Relaxed crystal structures

Sc4Ti3O12 (P-1), relaxed in r2SCAN:
{"group": "P-1", "cell": {"a": 5.874, "b": 6.027, "c": 12.067, "alpha": 99.55, "beta": 99.97, "gamma": 98.63}, "sites": [["Sc", "2i", 0.1133, 0.1363, 0.407], ["Sc", "2i", 0.1988, 0.3867, 0.683], ["Sc", "2i", 0.198, 0.3831, 0.1837], ["Sc", "2i", 0.3672, 0.6934, 0.9474], ["Ti", "2i", 0.1043, 0.1551, 0.9134], ["Ti", "2i", 0.3445, 0.6606, 0.4441], ["Ti", "2i", 0.492, 0.9877, 0.7395], ["O", "2i", 0.0694, 0.8259, 0.9634], ["O", "2i", 0.0828, 0.4086, 0.8403], ["O", "2i", 0.0824, 0.4205, 0.3406], ["O", "2i", 0.096, 0.8165, 0.4595], ["O", "2i", 0.1727, 0.0262, 0.2018], ["O", "2i", 0.1929, 0.0469, 0.6945], ["O", "2i", 0.3149, 0.4255, 0.0393], ["O", "2i", 0.3227, 0.4254, 0.5363], ["O", "2i", 0.4122, 0.0883, 0.9048], ["O", "2i", 0.4119, 0.6924, 0.2939], ["O", "2i", 0.4292, 0.6889, 0.7777], ["O", "2i", 0.4713, 0.1255, 0.4103]]}

LiScTi2O6 (R3), relaxed in r2SCAN:
{"group": "R3", "cell": {"a": 5.082, "c": 14.137}, "sites": [["Sc", "3a", 0, 0, 0.356], ["Li", "3a", 0, 0, 0.6363], ["Ti", "3a", 0, 0, 0.1486], ["Ti", "3a", 0, 0, 0.8566], ["O", "9b", 0.3167, 0.0328, 0.2489], ["O", "9b", 0.6796, 0.9818, 0.759]]}

MgScAlTiO6 (R3), relaxed in r2SCAN:
{"group": "R3", "cell": {"a": 5.034, "c": 13.801}, "sites": [["Sc", "3a", 0, 0, 0.356], ["Mg", "3a", 0, 0, 0.6394], ["Al", "3a", 0, 0, 0.1457], ["Ti", "3a", 0, 0, 0.8481], ["O", "9b", 0.308, 0.0154, 0.2393], ["O", "9b", 0.6791, 0.9699, 0.7485]]}

MgScAlTiO6 (R3), relaxed in r2SCAN:
{"group": "R3", "cell": {"a": 5.073, "c": 13.472}, "sites": [["Sc", "3a", 0, 0, 0.36], ["Al", "3a", 0, 0, 0.6474], ["Ti", "3a", 0, 0, 0.1478], ["Mg", "3a", 0, 0, 0.8622], ["O", "9b", 0.283, -0.0386, 0.2487], ["O", "9b", 0.6844, 0.9586, 0.7459]]}

BeSc2TiO6 (Pnma), relaxed in r2SCAN:
{"group": "Pbnm", "cell": {"a": 4.626, "b": 10.233, "c": 8.871}, "sites": [["Sc", "8d", 0.9839, 0.6354, 0.4312], ["Ti", "4c", 0.9758, 0.9153, 0.25], ["Be", "4c", 0.418, 0.7247, 0.25], ["O", "4c", 0.7604, 0.7257, 0.25], ["O", "4c", 0.2819, 0.57, 0.25], ["O", "8d", 0.2472, 0.7962, 0.1087], ["O", "8d", 0.7411, 0.9614, 0.0917]]}

MgScGaTiO6 (R3), relaxed in r2SCAN:
{"group": "R3", "cell": {"a": 5.1, "c": 13.904}, "sites": [["Sc", "3a", 0, 0, 0.356], ["Mg", "3a", 0, 0, 0.643], ["Ga", "3a", 0, 0, 0.1437], ["Ti", "3a", 0, 0, 0.8531], ["O", "9b", 0.3168, 0.0203, 0.245], ["O", "9b", 0.6915, 0.9844, 0.7513]]}

BeScAlTiO6 (Pna21), relaxed in r2SCAN:
{"group": "Pna2_1", "cell": {"a": 10.079, "b": 4.597, "c": 8.344}, "sites": [["Ti", "4a", 0.6233, 0.9974, 0.432], ["Al", "4a", 0.634, 0.9921, 0.0669], ["Sc", "4a", 0.9076, 0.9979, 0.2498], ["Be", "4a", 0.7149, 0.43, 0.2453], ["O", "4a", 0.7109, 0.7756, 0.2394], ["O", "4a", 0.5747, 0.2476, 0.2407], ["O", "4a", 0.7835, 0.2603, 0.0865], ["O", "4a", 0.7855, 0.2738, 0.4027], ["O", "4a", 0.9722, 0.7238, 0.0726], ["O", "4a", 0.965, 0.7148, 0.4194]]}

BeScAlTiO6 (P212121), relaxed in r2SCAN:
{"group": "P2_12_12_1", "cell": {"a": 10.087, "b": 8.348, "c": 4.596}, "sites": [["Ti", "4a", 0.6198, 0.4354, 0.2475], ["Al", "4a", 0.6374, 0.0705, 0.2408], ["Sc", "4a", 0.9072, 0.2469, 0.2492], ["Be", "4a", 0.7151, 0.2422, 0.6801], ["O", "4a", 0.7109, 0.2454, 0.0258], ["O", "4a", 0.5747, 0.2444, 0.4976], ["O", "4a", 0.7845, 0.0895, 0.5124], ["O", "4a", 0.7852, 0.4052, 0.5233], ["O", "4a", 0.9635, 0.0769, 0.9625], ["O", "4a", 0.9734, 0.4239, 0.9769]]}

MgBe2Sc2Ti2O10 (P21/c), relaxed in r2SCAN:
{"group": "P2_1/c", "cell": {"a": 7.703, "b": 4.641, "c": 10.203, "beta": 109.99}, "sites": [["Mg", "2d", 0.5, 0.5, 0], ["Sc", "4e", 0.3072, 0.0032, 0.173], ["Ti", "4e", 0.0857, 0.4843, 0.894], ["Be", "4e", 0.7082, 0.0734, 0.1415], ["O", "4e", 0.2848, 0.7616, 0.9995], ["O", "4e", 0.1071, 0.7356, 0.241], ["O", "4e", 0.5327, 0.2242, 0.1705], ["O", "4e", 0.2834, 0.2702, 0.8583], ["O", "4e", 0.0998, 0.2887, 0.0574]]}

BeScAlTiO6 (P21/c), relaxed in r2SCAN:
{"group": "P2_1/n", "cell": {"a": 4.596, "b": 10.107, "c": 8.336, "beta": 90.49}, "sites": [["Ti", "4e", 0.9935, 0.6325, 0.4369], ["Al", "4e", 0.9951, 0.6252, 0.0716], ["Sc", "4e", 0.9948, 0.9107, 0.2662], ["Be", "4e", 0.4297, 0.7145, 0.2518], ["O", "4e", 0.7768, 0.7101, 0.2467], ["O", "4e", 0.2491, 0.5755, 0.2495], ["O", "4e", 0.2625, 0.7822, 0.0923], ["O", "4e", 0.2734, 0.7855, 0.4101], ["O", "4e", 0.7221, 0.9696, 0.0786], ["O", "4e", 0.7163, 0.9683, 0.4256]]}

BeScAlTiO6 (Pna21), relaxed in r2SCAN:
{"group": "Pna2_1", "cell": {"a": 4.915, "b": 8.518, "c": 9.283}, "sites": [["Al", "4a", 0.6828, 0.8288, 0], ["Sc", "4a", 0.1683, 0.3628, 0.784], ["Be", "4a", 0.836, 0.6658, 0.7145], ["Ti", "4a", 0.6595, 0.4532, 1.023], ["O", "4a", 0.3587, 0.8367, 0.8963], ["O", "4a", -0.0019, 0.5054, 0.6333], ["O", "4a", 0.5117, 0.6766, 0.6558], ["O", "4a", 0.5218, 0.6804, 0.1244], ["O", "4a", 0.8126, 0.3305, 0.8882], ["O", "4a", 0.3541, 0.51, 0.915]]}

BeScAlSnO6 (Pna21), relaxed in r2SCAN:
{"group": "Pna2_1", "cell": {"a": 5.008, "b": 8.608, "c": 9.484}, "sites": [["Al", "4a", 0.6761, 0.8293, 0], ["Sc", "4a", 0.1638, 0.3591, 0.7866], ["Be", "4a", 0.8378, 0.6683, 0.7151], ["Sn", "4a", 0.6591, 0.4598, 1.0257], ["O", "4a", 0.3518, 0.8377, 0.9011], ["O", "4a", -0.0083, 0.5027, 0.6366], ["O", "4a", 0.5257, 0.6854, 0.6624], ["O", "4a", 0.5188, 0.6805, 0.1222], ["O", "4a", 0.8209, 0.3256, 0.882], ["O", "4a", 0.336, 0.5122, 0.9112]]}
